Relaxed structures from a DFT study of Ge on Ru's site at the top of the slip by 1/3[-12-10] on (10-10) in Ru (P63/mmc)

They can include metastable forms and reference structures, such as a clean host or a free molecule. Learned potentials proposed many of the starting structures, and made any amorphous part.

A guest at one site (GeRu143), relaxed in r2SCAN with the slip held:
144
Lattice="5.4086 -8.5252 0 5.4086 8.5252 0 0.2704 0 21.2724" pbc="T T T"
Ru 5.407 -5.328 0.716
Ru 2.705 -1.066 0.714
Ru 5.41 -1.065 0.716
Ru 8.113 -1.064 0.717
Ru 2.705 3.197 0.714
Ru 5.41 3.197 0.716
Ru 8.113 3.195 0.717
Ru 5.407 7.46 0.716
Ru 4.057 -3.198 1.494
Ru 6.76 -3.196 1.495
Ru 1.348 1.066 1.491
Ru 4.06 1.066 1.493
Ru 6.761 1.066 1.497
Ru 9.465 1.066 1.498
Ru 4.057 5.329 1.494
Ru 6.76 5.327 1.495
Ru 6.761 -5.326 3.047
Ru 1.353 -1.067 3.047
Ru 4.056 -1.068 3.047
Ru 4.056 3.199 3.047
Ru 4.058 -5.329 3.05
Ru 6.759 -1.065 3.051
Ru 9.466 -1.065 3.05
Ru 6.759 3.196 3.051
Ru 5.415 -7.46 3.848
Ru 2.705 -3.196 3.834
Ru 5.409 -3.197 3.834
Ru 8.113 -3.198 3.834
Ru 2.703 1.066 3.829
Ru 5.404 1.066 3.848
Ru 8.111 1.066 3.841
Ru 5.409 5.329 3.834
Ru 5.409 -5.329 5.404
Ru 2.704 -1.064 5.396
Ru 5.409 -1.065 5.405
Ru 8.112 -1.078 5.41
Ru 2.704 3.195 5.396
Ru 5.409 3.197 5.405
Ru 8.112 3.209 5.41
Ru 5.409 7.46 5.404
Ru 4.062 -3.203 6.198
Ru 6.759 -3.192 6.196
Ru 1.351 1.066 6.168
Ru 4.056 1.066 6.152
Ru 6.756 1.066 6.211
Ru 9.462 1.066 6.201
Ru 4.062 5.334 6.198
Ru 6.759 5.323 6.196
Ru 4.061 -5.328 7.679
Ru 6.782 -5.3 7.669
Ru 1.373 -1.094 7.669
Ru 4.036 -1.091 7.674
Ru 6.756 -1.07 7.678
Ru 9.469 -1.066 7.679
Ru 4.036 3.223 7.674
Ru 6.756 3.201 7.678
Ge 2.706 1.066 8.54
Ru 5.382 -7.46 8.583
Ru 2.708 -3.215 8.575
Ru 5.415 -3.193 8.581
Ru 8.117 -3.179 8.575
Ru 5.412 1.066 8.597
Ru 8.112 1.066 8.56
Ru 5.415 5.324 8.581
Ru 4.322 -5.339 10.236
Ru 7.007 -5.274 10.216
Ru 1.598 -1.12 10.216
Ru 4.355 -1.117 10.236
Ru 7.032 -1.065 10.238
Ru 9.73 -1.055 10.236
Ru 4.355 3.248 10.236
Ru 7.032 3.197 10.238
Ru 2.976 1.066 11.047
Ru 5.685 -7.46 11.13
Ru 2.974 -3.207 11.131
Ru 5.677 -3.207 11.131
Ru 8.383 -3.187 11.131
Ru 5.684 1.066 11.131
Ru 8.377 1.066 11.126
Ru 5.677 5.338 11.131
Ru 5.676 -5.332 12.611
Ru 2.976 -1.069 12.573
Ru 5.682 -1.066 12.606
Ru 8.382 -1.063 12.601
Ru 2.976 3.2 12.573
Ru 5.682 3.197 12.606
Ru 8.382 3.194 12.601
Ru 5.676 7.463 12.611
Ru 4.322 -3.195 13.398
Ru 7.035 -3.201 13.397
Ru 1.628 1.066 13.375
Ru 4.323 1.066 13.37
Ru 7.033 1.066 13.396
Ru 9.735 1.066 13.389
Ru 4.322 5.326 13.398
Ru 7.035 5.332 13.397
Ru 4.326 -5.33 14.965
Ru 7.034 -5.33 14.961
Ru 1.626 -1.063 14.961
Ru 4.323 -1.063 14.96
Ru 7.032 -1.065 14.967
Ru 9.735 -1.064 14.965
Ru 4.323 3.194 14.96
Ru 7.032 3.196 14.967
Ru 5.683 -7.46 15.741
Ru 2.975 -3.196 15.747
Ru 5.679 -3.196 15.745
Ru 8.383 -3.198 15.747
Ru 2.974 1.066 15.743
Ru 5.676 1.066 15.741
Ru 8.383 1.066 15.749
Ru 5.679 5.328 15.745
Ru 5.678 -5.328 17.299
Ru 2.975 -1.065 17.3
Ru 5.679 -1.066 17.299
Ru 8.383 -1.066 17.302
Ru 2.975 3.196 17.3
Ru 5.679 3.197 17.299
Ru 8.383 3.197 17.302
Ru 5.678 7.459 17.299
Ru 4.327 -3.197 18.082
Ru 7.031 -3.197 18.082
Ru 1.622 1.066 18.079
Ru 4.328 1.066 18.08
Ru 7.03 1.066 18.081
Ru 9.736 1.066 18.082
Ru 4.327 5.329 18.082
Ru 7.031 5.328 18.082
Ru 4.328 -5.328 19.646
Ru 7.032 -5.328 19.646
Ru 1.623 -1.065 19.646
Ru 4.326 -1.066 19.645
Ru 7.03 -1.065 19.646
Ru 9.736 -1.065 19.646
Ru 4.326 3.197 19.645
Ru 7.03 3.197 19.646
Ru 5.682 -7.46 20.422
Ru 2.975 -3.197 20.421
Ru 5.679 -3.197 20.422
Ru 8.383 -3.197 20.421
Ru 2.975 1.066 20.421
Ru 5.676 1.066 20.422
Ru 8.383 1.066 20.42
Ru 5.679 5.328 20.422

A guest at one site (GeRu143), relaxed in r2SCAN with the slip held:
144
Lattice="5.4086 -8.5252 0 5.4086 8.5252 0 0.2704 0 21.2724" pbc="T T T"
Ru 5.408 -5.328 0.712
Ru 2.705 -1.067 0.715
Ru 5.408 -1.065 0.715
Ru 8.113 -1.065 0.715
Ru 2.706 3.197 0.713
Ru 5.409 3.197 0.716
Ru 8.112 3.197 0.717
Ru 5.408 7.459 0.715
Ru 4.055 -3.199 1.497
Ru 6.761 -3.198 1.497
Ru 1.352 1.066 1.497
Ru 4.058 1.067 1.496
Ru 6.76 1.067 1.497
Ru 9.464 1.068 1.497
Ru 4.058 5.327 1.496
Ru 6.76 5.327 1.497
Ru 6.76 3.197 3.048
Ru 4.069 -5.328 3.065
Ru 6.76 -5.328 3.06
Ru 1.353 -1.066 3.05
Ru 4.056 -1.065 3.05
Ru 6.762 -1.065 3.05
Ru 9.465 -1.066 3.05
Ru 4.043 3.197 3.065
Ru 5.41 -7.463 3.833
Ru 2.706 -3.199 3.832
Ru 5.41 -3.193 3.833
Ru 8.112 -3.192 3.835
Ru 2.703 1.061 3.835
Ru 5.407 1.068 3.832
Ru 8.114 1.068 3.832
Ru 5.407 5.326 3.832
Ru 5.381 -5.328 5.385
Ru 2.709 -1.075 5.404
Ru 5.405 -1.061 5.399
Ru 8.118 -1.056 5.404
Ru 2.735 3.197 5.377
Ru 5.408 3.197 5.415
Ru 8.108 3.197 5.406
Ru 5.405 7.455 5.399
Ru 4.055 -3.196 6.199
Ru 6.762 -3.177 6.206
Ru 1.354 1.045 6.206
Ru 4.058 1.062 6.196
Ru 6.759 1.06 6.2
Ru 9.463 1.065 6.199
Ru 4.058 5.332 6.196
Ru 6.759 5.334 6.2
Ru 4.044 -5.328 7.682
Ge 6.756 -5.328 7.688
Ru 1.349 -1.061 7.681
Ru 4.074 -1.069 7.671
Ru 6.757 -1.071 7.681
Ru 9.483 -1.062 7.671
Ru 4.04 3.197 7.684
Ru 6.766 3.197 7.67
Ru 5.389 -7.477 8.584
Ru 2.698 -3.179 8.562
Ru 5.389 -3.179 8.584
Ru 8.144 -3.118 8.565
Ru 2.735 0.986 8.565
Ru 8.106 1.048 8.562
Ru 5.403 1.075 8.567
Ru 5.403 5.319 8.567
Ru 4.324 -5.328 10.238
Ru 7.022 -5.328 10.204
Ru 1.62 -1.074 10.232
Ru 4.326 -1.076 10.227
Ru 7.028 -1.057 10.232
Ru 9.735 -1.055 10.227
Ru 4.343 3.197 10.238
Ru 7.034 3.197 10.23
Ru 5.678 -7.458 11.125
Ru 2.975 -3.199 11.123
Ru 5.678 -3.198 11.125
Ru 8.386 -3.201 11.114
Ru 2.977 1.07 11.114
Ru 5.678 1.07 11.123
Ru 8.383 1.068 11.123
Ru 5.678 5.324 11.123
Ru 5.679 -5.328 12.596
Ru 2.973 -1.064 12.591
Ru 5.681 -1.066 12.594
Ru 8.382 -1.067 12.591
Ru 2.972 3.197 12.574
Ru 5.682 3.197 12.601
Ru 8.383 3.197 12.596
Ru 5.681 7.46 12.594
Ru 4.326 -3.195 13.391
Ru 7.033 -3.198 13.391
Ru 1.624 1.066 13.391
Ru 4.325 1.066 13.387
Ru 7.032 1.064 13.392
Ru 9.735 1.063 13.391
Ru 4.325 5.328 13.387
Ru 7.032 5.33 13.392
Ru 4.329 -5.328 14.963
Ru 7.031 -5.328 14.963
Ru 1.623 -1.066 14.962
Ru 4.327 -1.065 14.962
Ru 7.031 -1.065 14.962
Ru 9.735 -1.067 14.962
Ru 4.323 3.197 14.96
Ru 7.033 3.197 14.962
Ru 5.68 -7.46 15.745
Ru 2.976 -3.197 15.747
Ru 5.68 -3.196 15.745
Ru 8.383 -3.197 15.745
Ru 2.974 1.066 15.745
Ru 5.678 1.067 15.746
Ru 8.384 1.065 15.747
Ru 5.678 5.327 15.746
Ru 5.679 -5.328 17.298
Ru 2.974 -1.066 17.3
Ru 5.68 -1.065 17.3
Ru 8.383 -1.066 17.3
Ru 2.975 3.197 17.298
Ru 5.678 3.197 17.301
Ru 8.383 3.197 17.301
Ru 5.68 7.459 17.3
Ru 4.326 -3.197 18.081
Ru 7.031 -3.196 18.08
Ru 1.623 1.065 18.08
Ru 4.327 1.066 18.081
Ru 7.031 1.066 18.079
Ru 9.735 1.066 18.081
Ru 4.327 5.328 18.081
Ru 7.031 5.328 18.079
Ru 4.331 -5.328 19.649
Ru 7.031 -5.328 19.647
Ru 1.623 -1.067 19.644
Ru 4.327 -1.066 19.647
Ru 7.031 -1.065 19.644
Ru 9.736 -1.065 19.647
Ru 4.323 3.197 19.649
Ru 7.031 3.197 19.644
Ru 5.68 -7.461 20.421
Ru 2.976 -3.198 20.423
Ru 5.68 -3.196 20.421
Ru 8.382 -3.196 20.421
Ru 2.973 1.065 20.421
Ru 5.678 1.066 20.423
Ru 8.385 1.066 20.423
Ru 5.678 5.328 20.423

A guest at one site (GeRu143), relaxed in r2SCAN with the slip held:
144
Lattice="5.4086 -8.5252 0 5.4086 8.5252 0 0.2704 0 21.2724" pbc="T T T"
Ru 5.409 -5.327 0.714
Ru 2.704 -1.068 0.714
Ru 5.408 -1.064 0.713
Ru 8.114 -1.064 0.714
Ru 2.704 3.199 0.714
Ru 5.408 3.195 0.713
Ru 8.114 3.196 0.714
Ru 5.409 7.458 0.714
Ru 4.057 -3.196 1.493
Ru 6.76 -3.198 1.497
Ru 1.352 1.066 1.495
Ru 4.052 1.066 1.511
Ru 6.761 1.066 1.497
Ru 9.47 1.066 1.511
Ru 4.057 5.328 1.493
Ru 6.76 5.329 1.497
Ru 4.055 -5.327 3.044
Ru 6.76 -5.327 3.045
Ru 1.352 -1.067 3.045
Ru 4.059 -1.067 3.045
Ru 9.464 -1.067 3.044
Ru 4.059 3.198 3.045
Ru 6.761 -1.069 3.051
Ru 6.761 3.2 3.051
Ru 5.404 -7.46 3.81
Ru 2.706 -3.2 3.828
Ru 5.406 -3.193 3.828
Ru 8.115 -3.194 3.828
Ru 2.709 1.066 3.809
Ru 5.404 1.066 3.84
Ru 8.118 1.066 3.839
Ru 5.406 5.324 3.828
Ru 5.399 -5.306 5.405
Ru 2.715 -1.089 5.406
Ru 5.41 -1.074 5.407
Ru 8.111 -1.074 5.406
Ru 2.715 3.22 5.406
Ru 5.41 3.205 5.407
Ru 8.111 3.205 5.406
Ru 5.399 7.437 5.405
Ru 4.055 -3.198 6.202
Ru 6.759 -3.212 6.196
Ge 1.356 1.066 6.156
Ru 4.093 1.066 6.217
Ru 6.762 1.066 6.201
Ru 9.43 1.066 6.216
Ru 4.055 5.329 6.202
Ru 6.759 5.344 6.196
Ru 4.055 -5.322 7.678
Ru 6.761 -5.316 7.677
Ru 1.353 -1.078 7.677
Ru 4.055 -1.077 7.677
Ru 6.763 -1.075 7.675
Ru 9.463 -1.072 7.678
Ru 4.055 3.208 7.677
Ru 6.763 3.207 7.675
Ru 5.438 -7.46 8.577
Ru 2.699 -3.206 8.568
Ru 5.4 -3.181 8.564
Ru 8.107 -3.188 8.568
Ru 2.693 1.066 8.584
Ru 5.424 1.066 8.572
Ru 8.108 1.066 8.572
Ru 5.4 5.313 8.564
Ru 7.032 -5.373 10.233
Ru 4.322 -5.303 10.234
Ru 4.331 -1.081 10.236
Ru 7.031 -1.051 10.231
Ru 9.73 -1.091 10.234
Ru 1.623 -1.02 10.233
Ru 4.331 3.212 10.236
Ru 7.031 3.183 10.231
Ru 5.652 -7.46 11.126
Ru 2.966 -3.196 11.121
Ru 5.691 -3.199 11.119
Ru 8.375 -3.198 11.121
Ru 2.996 1.066 11.113
Ru 5.67 1.066 11.125
Ru 8.391 1.066 11.121
Ru 5.691 5.331 11.119
Ru 5.676 -5.328 12.594
Ru 2.978 -1.065 12.594
Ru 5.678 -1.066 12.598
Ru 8.384 -1.066 12.599
Ru 2.978 3.197 12.594
Ru 5.678 3.197 12.598
Ru 8.384 3.197 12.599
Ru 5.676 7.459 12.594
Ru 4.328 -3.197 13.389
Ru 7.032 -3.197 13.393
Ru 1.621 1.066 13.378
Ru 4.329 1.066 13.401
Ru 7.031 1.066 13.389
Ru 9.731 1.066 13.401
Ru 4.328 5.329 13.389
Ru 7.032 5.329 13.393
Ru 4.327 -5.327 14.964
Ru 7.031 -5.329 14.961
Ru 1.623 -1.065 14.961
Ru 4.327 -1.066 14.963
Ru 7.031 -1.067 14.965
Ru 9.735 -1.066 14.964
Ru 4.327 3.198 14.963
Ru 7.031 3.198 14.965
Ru 5.68 -7.46 15.745
Ru 2.975 -3.196 15.746
Ru 5.679 -3.197 15.747
Ru 8.383 -3.198 15.746
Ru 2.974 1.066 15.745
Ru 5.678 1.066 15.747
Ru 8.383 1.066 15.747
Ru 5.679 5.329 15.747
Ru 5.679 -5.329 17.299
Ru 2.975 -1.066 17.299
Ru 5.679 -1.066 17.301
Ru 8.384 -1.066 17.3
Ru 2.975 3.197 17.299
Ru 5.679 3.197 17.301
Ru 8.384 3.197 17.3
Ru 5.679 7.46 17.299
Ru 4.327 -3.197 18.081
Ru 7.031 -3.198 18.079
Ru 1.622 1.066 18.08
Ru 4.326 1.066 18.081
Ru 7.031 1.066 18.08
Ru 9.737 1.066 18.081
Ru 4.327 5.328 18.081
Ru 7.031 5.33 18.079
Ru 4.327 -5.329 19.646
Ru 7.031 -5.328 19.645
Ru 1.623 -1.066 19.645
Ru 4.326 -1.065 19.646
Ru 7.031 -1.066 19.647
Ru 9.736 -1.065 19.646
Ru 4.326 3.196 19.646
Ru 7.031 3.197 19.647
Ru 5.679 -7.46 20.419
Ru 2.975 -3.197 20.419
Ru 5.678 -3.197 20.42
Ru 8.384 -3.196 20.419
Ru 2.975 1.066 20.42
Ru 5.68 1.066 20.421
Ru 8.383 1.066 20.422
Ru 5.678 5.328 20.42

A guest at one site (GeRu143), relaxed in r2SCAN with the slip held:
144
Lattice="5.4086 -8.5252 0 5.4086 8.5252 0 0.2704 0 21.2724" pbc="T T T"
Ru 5.38 -5.328 0.703
Ru 2.704 -1.053 0.717
Ru 5.409 -1.066 0.71
Ru 8.113 -1.078 0.717
Ge 2.704 3.197 0.714
Ru 5.437 3.197 0.703
Ru 8.113 3.197 0.719
Ru 5.409 7.46 0.71
Ru 4.054 -3.193 1.497
Ru 6.758 -3.172 1.499
Ru 1.35 1.041 1.499
Ru 4.059 1.041 1.499
Ru 6.763 1.061 1.497
Ru 9.462 1.061 1.497
Ru 6.763 5.332 1.497
Ru 4.059 5.353 1.499
Ru 4.056 -5.328 3.051
Ru 6.76 -5.328 3.073
Ru 1.352 -1.072 3.055
Ru 4.056 -1.072 3.055
Ru 6.761 -1.059 3.055
Ru 9.465 -1.059 3.055
Ru 4.056 3.197 3.072
Ru 6.761 3.197 3.051
Ru 5.407 -7.461 3.838
Ru 2.704 -3.19 3.833
Ru 5.407 -3.195 3.838
Ru 8.113 -3.196 3.836
Ru 2.704 1.065 3.836
Ru 5.41 1.064 3.838
Ru 8.113 1.059 3.833
Ru 5.41 5.33 3.838
Ru 5.416 -5.328 5.39
Ru 2.704 -1.063 5.405
Ru 5.408 -1.066 5.409
Ru 8.113 -1.068 5.405
Ru 2.705 3.197 5.408
Ru 5.401 3.197 5.391
Ru 8.113 3.197 5.402
Ru 5.408 7.46 5.409
Ru 4.058 -3.197 6.204
Ru 6.759 -3.197 6.204
Ru 1.351 1.065 6.204
Ru 4.058 1.065 6.204
Ru 6.759 1.066 6.204
Ru 9.466 1.065 6.204
Ru 4.058 5.328 6.204
Ru 6.759 5.328 6.204
Ru 4.057 -5.328 7.672
Ru 6.76 -5.328 7.676
Ru 1.353 -1.065 7.677
Ru 4.056 -1.065 7.677
Ru 6.761 -1.066 7.677
Ru 9.464 -1.066 7.677
Ru 4.057 3.197 7.676
Ru 6.762 3.197 7.672
Ru 5.408 -7.458 8.564
Ru 2.705 -3.199 8.564
Ru 5.408 -3.199 8.564
Ru 8.112 -3.198 8.565
Ru 2.704 1.067 8.565
Ru 5.409 1.069 8.564
Ru 8.113 1.067 8.564
Ru 5.409 5.325 8.564
Ru 4.328 -5.328 10.232
Ru 7.03 -5.328 10.232
Ru 1.622 -1.065 10.234
Ru 4.328 -1.066 10.233
Ru 7.031 -1.067 10.234
Ru 9.736 -1.066 10.233
Ru 4.328 3.197 10.231
Ru 7.029 3.197 10.232
Ru 5.678 -7.46 11.121
Ru 2.975 -3.197 11.118
Ru 5.678 -3.197 11.121
Ru 8.384 -3.198 11.121
Ru 2.975 1.067 11.121
Ru 5.679 1.066 11.121
Ru 8.383 1.066 11.118
Ru 5.679 5.328 11.121
Ru 5.68 -5.328 12.595
Ru 2.975 -1.065 12.593
Ru 5.679 -1.066 12.595
Ru 8.383 -1.066 12.593
Ru 2.975 3.197 12.595
Ru 5.678 3.197 12.596
Ru 8.383 3.197 12.593
Ru 5.679 7.46 12.595
Ru 4.327 -3.197 13.39
Ru 7.032 -3.196 13.388
Ru 1.623 1.065 13.388
Ru 4.326 1.065 13.389
Ru 7.031 1.065 13.39
Ru 9.735 1.066 13.39
Ru 4.326 5.329 13.389
Ru 7.031 5.329 13.39
Ru 4.326 -5.328 14.964
Ru 7.032 -5.328 14.96
Ru 1.623 -1.067 14.962
Ru 4.327 -1.067 14.962
Ru 7.031 -1.064 14.962
Ru 9.735 -1.064 14.962
Ru 4.325 3.197 14.96
Ru 7.032 3.197 14.963
Ru 5.678 -7.457 15.746
Ru 2.975 -3.199 15.745
Ru 5.678 -3.2 15.746
Ru 8.383 -3.197 15.745
Ru 2.975 1.066 15.745
Ru 5.68 1.068 15.746
Ru 8.383 1.067 15.745
Ru 5.68 5.325 15.746
Ru 5.688 -5.328 17.316
Ru 2.975 -1.067 17.296
Ru 5.679 -1.066 17.297
Ru 8.383 -1.065 17.296
Ru 2.975 3.197 17.301
Ru 5.67 3.197 17.316
Ru 8.383 3.197 17.291
Ru 5.679 7.459 17.297
Ru 4.328 -3.198 18.078
Ru 7.031 -3.193 18.078
Ru 1.623 1.062 18.078
Ru 4.327 1.062 18.078
Ru 7.03 1.066 18.078
Ru 9.736 1.067 18.078
Ru 4.327 5.332 18.078
Ru 7.03 5.328 18.078
Ru 4.328 -5.328 19.646
Ru 7.008 -5.328 19.632
Ru 1.618 -1.074 19.643
Ru 4.331 -1.073 19.643
Ru 7.027 -1.058 19.643
Ru 9.74 -1.058 19.643
Ru 4.351 3.197 19.631
Ru 7.029 3.197 19.646
Ru 5.676 -7.469 20.421
Ru 2.975 -3.193 20.422
Ru 5.676 -3.188 20.421
Ru 8.383 -3.171 20.421
Ru 2.975 1.04 20.421
Ru 5.682 1.056 20.421
Ru 8.383 1.062 20.422
Ru 5.682 5.337 20.421

A guest at one site (GeRu143), relaxed in r2SCAN with the slip held:
144
Lattice="5.4086 -8.5252 0 5.4086 8.5252 0 0.2704 0 21.2724" pbc="T T T"
Ru 5.404 -5.328 0.743
Ru 2.706 -1.071 0.72
Ru 5.407 -1.061 0.72
Ru 8.114 -1.06 0.72
Ru 2.708 3.197 0.742
Ru 5.407 3.197 0.714
Ru 8.115 3.197 0.714
Ru 5.407 7.455 0.72
Ru 4.055 -3.195 1.501
Ru 6.761 -3.196 1.498
Ru 1.352 1.065 1.498
Ru 4.058 1.064 1.501
Ru 6.76 1.059 1.497
Ru 9.464 1.064 1.501
Ru 4.058 5.33 1.501
Ru 6.76 5.334 1.497
Ru 4.064 -5.328 3.034
Ru 1.352 -1.062 3.049
Ru 6.761 -1.069 3.049
Ru 4.048 3.197 3.034
Ru 6.761 -5.328 3.052
Ru 4.057 -1.066 3.054
Ru 9.465 -1.065 3.054
Ru 6.761 3.197 3.051
Ru 5.408 -7.461 3.835
Ru 2.705 -3.198 3.835
Ru 5.408 -3.195 3.835
Ru 8.113 -3.195 3.835
Ru 2.705 1.064 3.835
Ru 5.408 1.067 3.834
Ru 8.114 1.067 3.835
Ru 5.408 5.327 3.834
Ru 5.406 -5.328 5.41
Ru 2.705 -1.066 5.408
Ru 5.408 -1.065 5.408
Ru 8.114 -1.065 5.408
Ru 2.706 3.197 5.409
Ru 5.411 3.197 5.406
Ru 8.111 3.197 5.407
Ru 5.408 7.459 5.408
Ru 4.057 -3.197 6.202
Ru 6.761 -3.197 6.201
Ru 1.352 1.065 6.201
Ru 4.056 1.066 6.202
Ru 6.761 1.065 6.199
Ru 9.465 1.066 6.202
Ru 4.056 5.328 6.202
Ru 6.761 5.328 6.199
Ru 4.056 -5.328 7.676
Ru 6.761 -5.328 7.674
Ru 1.353 -1.064 7.677
Ru 4.057 -1.065 7.677
Ru 6.761 -1.067 7.677
Ru 9.465 -1.066 7.677
Ru 4.057 3.197 7.676
Ru 6.76 3.197 7.676
Ru 5.41 -7.459 8.564
Ru 2.705 -3.197 8.564
Ru 5.41 -3.198 8.564
Ru 8.112 -3.198 8.565
Ru 2.703 1.067 8.565
Ru 5.408 1.066 8.565
Ru 8.113 1.066 8.564
Ru 5.408 5.328 8.565
Ru 4.328 -5.328 10.234
Ru 7.032 -5.328 10.233
Ru 1.622 -1.066 10.23
Ru 4.326 -1.066 10.232
Ru 7.03 -1.065 10.23
Ru 9.735 -1.065 10.232
Ru 4.326 3.197 10.234
Ru 7.032 3.197 10.23
Ru 5.679 -7.46 11.12
Ru 2.975 -3.197 11.12
Ru 5.679 -3.196 11.12
Ru 8.383 -3.196 11.12
Ru 2.975 1.065 11.12
Ru 5.679 1.065 11.12
Ru 8.383 1.066 11.12
Ru 5.679 5.328 11.12
Ru 5.681 -5.328 12.592
Ru 2.975 -1.066 12.594
Ru 5.679 -1.065 12.595
Ru 8.383 -1.065 12.594
Ru 2.973 3.197 12.591
Ru 5.683 3.197 12.595
Ru 8.38 3.197 12.596
Ru 5.679 7.459 12.595
Ru 4.326 -3.2 13.389
Ru 7.031 -3.196 13.389
Ru 1.622 1.065 13.389
Ru 4.328 1.068 13.389
Ru 7.031 1.066 13.389
Ru 9.734 1.068 13.389
Ru 4.328 5.326 13.389
Ru 7.031 5.328 13.389
Ru 4.338 -5.328 14.978
Ru 7.031 -5.328 14.966
Ru 1.623 -1.067 14.959
Ru 4.327 -1.065 14.959
Ru 7.031 -1.064 14.959
Ru 9.735 -1.066 14.959
Ru 4.316 3.197 14.978
Ru 7.031 3.197 14.953
Ru 5.679 -7.464 15.744
Ru 2.975 -3.198 15.743
Ru 5.679 -3.192 15.744
Ru 8.383 -3.193 15.744
Ru 2.975 1.061 15.744
Ru 5.678 1.067 15.743
Ru 8.384 1.067 15.743
Ru 5.678 5.327 15.743
Ru 5.656 -5.328 17.284
Ru 2.98 -1.074 17.296
Ru 5.674 -1.057 17.296
Ru 8.388 -1.057 17.296
Ru 2.998 3.197 17.284
Ru 5.678 3.197 17.299
Ru 8.385 3.197 17.299
Ru 5.674 7.451 17.296
Ru 4.324 -3.187 18.081
Ru 7.031 -3.169 18.077
Ru 1.623 1.038 18.077
Ru 4.33 1.056 18.08
Ru 7.031 1.061 18.081
Ru 9.732 1.056 18.081
Ru 4.33 5.338 18.08
Ru 7.031 5.333 18.081
Ru 4.297 -5.328 19.634
Ge 7.031 -5.328 19.638
Ru 1.623 -1.052 19.648
Ru 4.327 -1.066 19.641
Ru 7.031 -1.079 19.648
Ru 9.735 -1.066 19.641
Ru 4.357 3.197 19.634
Ru 7.031 3.197 19.65
Ru 5.677 -7.48 20.424
Ru 2.972 -3.191 20.421
Ru 5.677 -3.176 20.424
Ru 8.385 -3.176 20.424
Ru 2.977 1.045 20.424
Ru 5.682 1.06 20.421
Ru 8.38 1.06 20.421
Ru 5.682 5.334 20.421
